Relaxed structures: Fm-3m Ag(100) on Fm-3m Ba2MgWO6(100)

4 cells of Ag(100) on 1 of Ba2MgWO6(100), with [01-1] along [011]; the film is strained by −1.1% and −1.1% in the plane and +1.5% along its normal. The learned potential PET-MAD placed the film on the substrate, for up to three pairs of terminations. DFT then relaxed up to 6 Å on each side of the interface, with the rest of the substrate held and the rest of the film rigid, and the same atoms of each slab alone.

The interface (Ag24Ba10Mg5O30W5), relaxed in r2SCAN+rVV10:
74
Lattice="5.7104 0 0 0 5.7104 0 0 0 44.8" pbc="T T F"
O 5.702 5.709 6.891
Ba 2.865 0.004 7.075
Ba 0.002 2.854 7.074
O 2.856 2.852 7.103
Mg 0 0 8.935
O 1.496 1.495 9.028
O 4.215 1.493 9.03
W 2.856 2.856 9.034
O 1.496 4.214 9.027
O 4.217 4.213 9.027
O 2.856 2.855 10.966
Ba 2.857 0.002 11.062
Ba 0 2.856 11.062
O 0.001 5.708 11.154
W 0 0 13.076
O 1.365 1.365 13.076
O 4.346 1.365 13.076
Mg 2.855 2.855 13.076
O 1.365 4.346 13.076
O 4.346 4.346 13.076
O 0 0 15.006
Ba 2.855 0 15.095
Ba 0 2.855 15.095
O 2.855 2.855 15.184
Mg 0 0 17.114
O 1.49 1.49 17.114
O 4.22 1.49 17.114
W 2.855 2.855 17.114
O 1.49 4.22 17.114
O 4.22 4.22 17.114
O 2.855 2.855 19.044
Ba 2.855 0 19.133
Ba 0 2.855 19.133
O 0 0 19.222
Mg 2.855 2.855 21.118
W 0 0 21.154
O 1.364 1.363 21.154
O 4.347 1.363 21.153
O 1.363 4.347 21.154
O 4.347 4.347 21.154
O 0 0 23.087
Ba 2.856 0 23.208
Ba 0.001 2.856 23.208
O 2.856 2.855 23.226
W 2.856 2.856 25.095
Mg 0.001 0 25.17
O 1.509 1.509 25.155
O 4.203 1.509 25.156
O 1.509 4.203 25.155
O 4.203 4.202 25.156
Ag 1.439 1.434 27.636
Ag 4.286 1.434 27.636
Ag 1.44 4.28 27.636
Ag 4.286 4.28 27.636
Ag 0.008 0.002 29.64
Ag 2.863 0.002 29.681
Ag 0.008 2.857 29.681
Ag 2.863 2.857 29.667
Ag 1.434 1.428 31.74
Ag 4.292 1.428 31.74
Ag 1.434 4.286 31.74
Ag 4.292 4.286 31.74
Ag 0.008 0.002 33.804
Ag 2.864 0.002 33.804
Ag 0.008 2.857 33.804
Ag 2.864 2.857 33.804
Ag 1.434 1.428 35.884
Ag 4.289 1.428 35.884
Ag 1.434 4.283 35.884
Ag 4.289 4.283 35.884
Ag 0.005 0.002 37.925
Ag 2.861 0.002 37.925
Ag 0.005 2.857 37.925
Ag 2.861 2.857 37.925

The strained slab of Fm-3m Ag(100) alone (Ag24), relaxed in r2SCAN+rVV10:
24
Lattice="5.7104 0 0 0 5.7104 0 0 0 24" pbc="T T F"
Ag 1.438 1.431 6.843
Ag 4.293 1.431 6.843
Ag 1.438 4.286 6.843
Ag 4.293 4.286 6.843
Ag 0.011 0.002 8.884
Ag 2.867 0.002 8.884
Ag 0.011 2.857 8.884
Ag 2.867 2.857 8.884
Ag 1.44 1.43 10.964
Ag 4.295 1.43 10.964
Ag 1.44 4.285 10.964
Ag 4.295 4.285 10.964
Ag 0.013 0.003 13.036
Ag 2.869 0.003 13.036
Ag 0.013 2.858 13.036
Ag 2.869 2.858 13.036
Ag 1.439 1.428 15.116
Ag 4.294 1.428 15.116
Ag 1.439 4.284 15.116
Ag 4.294 4.284 15.116
Ag 0.011 0.003 17.157
Ag 2.866 0.003 17.157
Ag 0.011 2.858 17.157
Ag 2.866 2.858 17.157

The interface (Ag24Ba10Mg5O30W5), relaxed in r2SCAN+rVV10:
74
Lattice="5.7104 0 0 0 5.7104 0 0 0 44.8" pbc="T T F"
O 1.333 1.329 6.699
O 4.382 1.331 6.707
Mg 2.857 2.856 6.718
O 1.334 4.377 6.705
O 4.381 4.378 6.704
W 0.002 5.709 6.88
Ba 2.858 0.002 8.66
Ba 0.002 2.855 8.662
O 0.004 5.709 8.71
O 2.855 2.853 8.802
O 1.493 1.492 10.744
O 4.216 1.49 10.745
W 2.855 2.855 10.738
O 1.493 4.217 10.744
O 4.219 4.215 10.743
Mg 5.71 5.71 10.792
O 2.855 2.855 12.673
Ba 2.855 0 12.762
Ba 0 2.855 12.762
O 0 0 12.851
W 0 0 14.781
O 1.365 1.365 14.781
O 4.346 1.365 14.781
Mg 2.855 2.855 14.781
O 1.365 4.346 14.781
O 4.346 4.346 14.781
O 0 0 16.711
Ba 2.855 0 16.8
Ba 0 2.855 16.8
O 2.855 2.855 16.889
Mg 0 0 18.819
O 1.49 1.49 18.819
O 4.22 1.49 18.819
W 2.855 2.855 18.819
O 1.49 4.22 18.819
O 4.22 4.22 18.819
O 2.855 2.855 20.745
Ba 2.855 0 20.827
Ba 0 2.855 20.827
O 0.001 0 20.927
W 0 0 22.862
O 1.365 1.365 22.862
O 4.346 1.365 22.861
Mg 2.855 2.856 22.937
O 1.365 4.346 22.863
O 4.346 4.346 22.862
O 0 0.001 24.772
Ba 2.855 0.002 24.815
Ba 5.709 2.856 24.815
O 2.859 2.853 25.06
Ag 2.861 2.855 27.381
Ag 0.016 5.706 27.783
Ag 0.008 2.851 27.984
Ag 2.872 5.71 27.984
Ag 1.457 1.44 29.88
Ag 4.282 1.439 29.883
Ag 1.457 4.264 29.878
Ag 4.282 4.265 29.881
Ag 0.015 2.852 31.949
Ag 0.015 5.707 31.925
Ag 2.869 5.707 31.949
Ag 2.869 2.852 31.95
Ag 1.442 1.424 34.007
Ag 4.298 1.424 34.007
Ag 1.442 4.279 34.007
Ag 4.298 4.279 34.007
Ag 0.013 2.85 36.087
Ag 2.868 2.85 36.087
Ag 0.013 5.705 36.087
Ag 2.868 5.705 36.087
Ag 1.439 1.424 38.128
Ag 4.295 1.424 38.128
Ag 1.439 4.279 38.128
Ag 4.295 4.279 38.128

The interface (Ag24Ba10Mg5O30W5), relaxed in r2SCAN+rVV10:
74
Lattice="5.7104 0 0 0 5.7104 0 0 0 46.08" pbc="T T F"
O 2.858 2.857 6.521
Ba 5.708 2.857 6.656
W 2.856 2.855 8.347
O 1.432 1.504 8.412
O 4.282 1.503 8.413
O 1.432 4.206 8.413
O 4.281 4.206 8.412
Mg 0.001 0 8.641
O 2.857 2.855 10.336
Ba 2.855 0 10.41
Ba 0 2.856 10.497
O 0 5.708 10.601
W 0 0 12.516
O 1.365 1.365 12.516
O 4.346 1.365 12.516
Mg 2.855 2.855 12.516
O 1.365 4.346 12.516
O 4.346 4.346 12.516
O 0 0 14.446
Ba 2.855 0 14.535
Ba 0 2.855 14.535
O 2.855 2.855 14.624
Mg 0 0 16.554
O 1.49 1.49 16.554
O 4.22 1.49 16.554
W 2.855 2.855 16.554
O 1.49 4.22 16.554
O 4.22 4.22 16.554
O 2.855 2.855 18.484
Ba 2.855 0 18.573
Ba 0 2.855 18.573
O 0 0 18.661
W 0 0 20.592
O 1.365 1.365 20.592
O 4.346 1.365 20.592
Mg 2.855 2.855 20.592
O 1.365 4.346 20.592
O 4.346 4.346 20.592
O 0 0.001 22.512
Ba 0 2.854 22.602
Ba 2.855 0 22.705
O 2.855 2.855 22.776
Mg 0 5.704 24.476
O 1.447 1.502 24.686
O 4.263 1.501 24.686
W 2.855 2.857 24.741
O 1.442 4.202 24.677
O 4.268 4.202 24.677
Ba 0 2.833 26.428
O 2.855 2.877 26.615
Ag 2.855 3.23 28.97
Ag 2.856 0.373 29.194
Ag 0.001 0.403 29.292
Ag 0 3.29 29.47
Ag 1.47 1.829 31.282
Ag 4.242 1.829 31.282
Ag 1.475 4.694 31.297
Ag 4.238 4.695 31.297
Ag 0.001 0.407 33.335
Ag 0.001 3.262 33.338
Ag 2.856 0.409 33.376
Ag 2.856 3.26 33.377
Ag 1.428 1.834 35.419
Ag 4.284 1.834 35.419
Ag 1.428 4.689 35.419
Ag 4.284 4.689 35.419
Ag 2.854 0.405 37.499
Ag 5.709 0.405 37.499
Ag 2.854 3.26 37.499
Ag 5.709 3.26 37.499
Ag 1.425 1.834 39.54
Ag 4.281 1.834 39.54
Ag 1.425 4.689 39.54
Ag 4.281 4.689 39.54
